Relaxed structures: Mg3CuZn2CdSi2

In Mg3CuZn2CdSi2, a fraction x of the Mg atoms was replaced by Ti. Every composition used one cell of 9 atoms with 3 of these sites, and the atoms and the lattice relaxed.

Mg3CuZn2CdSi2 (Amm2), relaxed in SG4 (VASP):
{"group": "Amm2", "cell": {"a": 4.05, "b": 11.142, "c": 6.761}, "sites": [["Cd", "2b", 0.5, 0, 0.7569], ["Cu", "2a", 0, 0, 0.0172], ["Mg", "2a", 0, 0, 0.4116], ["Mg", "4d", 0, 0.2104, 0.7824], ["Si", "4e", 0.5, 0.1754, 0.4917], ["Zn", "4e", 0.5, 0.1192, 0.1331]]}

Mg2TiCuZn2CdSi2 (Amm2), relaxed in PBEsol (VASP):
{"group": "Amm2", "cell": {"a": 3.942, "b": 10.79, "c": 6.787}, "sites": [["Cd", "2b", 0.5, 0, 0.7664], ["Cu", "2a", 0, 0, 0.0291], ["Mg", "4d", 0, 0.2115, 0.776], ["Si", "4e", 0.5, 0.1654, 0.4858], ["Ti", "2a", 0, 0, 0.42], ["Zn", "4e", 0.5, 0.1218, 0.1305]]}

Mg2TiCuZn2CdSi2 (Amm2), relaxed in SG4 (VASP):
{"group": "Amm2", "cell": {"a": 3.943, "b": 10.79, "c": 6.784}, "sites": [["Cd", "2b", 0.5, 0, 0.7663], ["Cu", "2a", 0, 0, 0.0284], ["Mg", "4d", 0, 0.2119, 0.7759], ["Si", "4e", 0.5, 0.1656, 0.4859], ["Ti", "2a", 0, 0, 0.4203], ["Zn", "4e", 0.5, 0.1216, 0.1307]]}

MgTi2CuZn2CdSi2 (Amm2), relaxed in PBEsol (VASP):
{"group": "Amm2", "cell": {"a": 3.863, "b": 11.2, "c": 6.389}, "sites": [["Cd", "2b", 0.5, 0, 0.7518], ["Cu", "2a", 0, 0, 0.0159], ["Mg", "2a", 0, 0, 0.4159], ["Si", "4e", 0.5, 0.1815, 0.4971], ["Ti", "4d", 0, 0.2166, 0.7835], ["Zn", "4e", 0.5, 0.1199, 0.1275]]}

MgTi2CuZn2CdSi2 (Amm2), relaxed in SG4 (VASP):
{"group": "Amm2", "cell": {"a": 3.866, "b": 11.198, "c": 6.391}, "sites": [["Cd", "2b", 0.5, 0, 0.7521], ["Cu", "2a", 0, 0, 0.016], ["Mg", "2a", 0, 0, 0.4164], ["Si", "4e", 0.5, 0.1813, 0.497], ["Ti", "4d", 0, 0.2167, 0.7834], ["Zn", "4e", 0.5, 0.1199, 0.1273]]}

Ti3CuZn2CdSi2 (Amm2), relaxed in PBEsol (VASP):
{"group": "Amm2", "cell": {"a": 3.804, "b": 10.84, "c": 6.474}, "sites": [["Cd", "2b", 0.5, 0, 0.757], ["Cu", "2a", 0, 0, 0.0203], ["Si", "4e", 0.5, 0.1729, 0.4917], ["Ti", "2a", 0, 0, 0.4182], ["Ti", "4d", 0, 0.2158, 0.7811], ["Zn", "4e", 0.5, 0.1217, 0.1294]]}

Ti3CuZn2CdSi2 (Amm2), relaxed in SG4 (VASP):
{"group": "Amm2", "cell": {"a": 3.808, "b": 10.847, "c": 6.473}, "sites": [["Cd", "2b", 0.5, 0, 0.7571], ["Cu", "2a", 0, 0, 0.0201], ["Si", "4e", 0.5, 0.1728, 0.4917], ["Ti", "2a", 0, 0, 0.4186], ["Ti", "4d", 0, 0.2158, 0.7811], ["Zn", "4e", 0.5, 0.1217, 0.1293]]}
